Relaxed point defects in Ti5Si4 (Pnma)

Each is one defect in a periodic cell, named by the atoms that it adds and removes. Nearby atoms may have rearranged, and its site needn't be the most stable one. Unless it was free, the lattice is the bulk crystal's, which may come from another functional.

One Ti vacancy (Si32Ti39), relaxed in r2SCAN:
71
Lattice="-6.4884 0 6.6197 0 0 13.2394 0 12.6384 0" pbc="T T T"
Ti -1.041 1.588 1.142
Ti -1.032 4.719 1.138
Ti -0.023 11.422 2.144
Si -1.884 9.474 2.404
Si -2.113 0.47 3.089
Si -2.116 5.836 3.074
Ti -2.181 3.16 3.277
Si -0.189 9.283 4.121
Ti -0.007 5.067 4.472
Ti -2.281 7.9 4.463
Ti -2.165 11.011 4.455
Ti -3.23 1.221 5.452
Ti -3.237 5.114 5.452
Si -1.308 3.156 5.678
Si -3.499 9.489 5.929
Si -1.091 6.859 6.357
Si -1.121 12.15 6.401
Ti -5.418 3.164 6.64
Ti -1.066 9.466 6.605
Si -5.356 0.484 6.847
Si -5.353 5.842 6.853
Si -2.985 3.193 7.352
Si -5.2 9.477 7.567
Ti -0.999 4.767 7.723
Ti -1.041 1.593 7.767
Ti -3.245 7.51 7.798
Ti -3.261 11.449 7.791
Ti -6.472 7.506 8.741
Ti -4.268 1.593 8.787
Ti -4.308 4.771 8.831
Ti -0.041 7.525 8.799
Si -1.955 9.489 8.983
Si -6.231 3.153 9.214
Si -2.112 0.467 9.717
Si -2.127 5.824 9.69
Ti -2.178 3.164 9.905
Ti -4.317 9.467 9.944
Si -4.4 12.157 10.162
Si -4.427 6.877 10.343
Si -0.253 9.495 10.637
Si -4.547 3.149 10.871
Ti -2.169 7.903 11.045
Ti -6.482 1.208 11.099
Ti -2.256 11.011 11.096
Ti -3.237 1.208 12.074
Ti -3.211 5.082 12.053
Ti -5.462 10.999 12.095
Si -1.294 3.149 12.292
Si -3.568 9.374 12.496
Si -1.13 6.788 13.005
Si -1.139 12.144 13.016
Ti -1.089 9.467 13.223
Ti -5.428 3.162 13.252
Si -5.342 5.938 13.345
Si -5.361 0.462 13.464
Si -2.994 3.159 13.945
Si -5.19 9.404 14.165
Ti -3.255 11.389 14.412
Ti -3.203 7.552 14.47
Ti -4.307 4.774 15.332
Ti -4.281 1.59 15.402
Ti -6.482 11.413 15.375
Si -6.232 3.177 15.82
Ti -4.298 9.473 16.568
Si -4.398 6.786 16.781
Si -4.356 12.145 16.777
Si -4.547 3.18 17.475
Ti -6.463 1.212 17.713
Ti -6.483 5.118 17.707
Ti -5.456 7.92 18.713
Ti -5.455 11.045 18.721
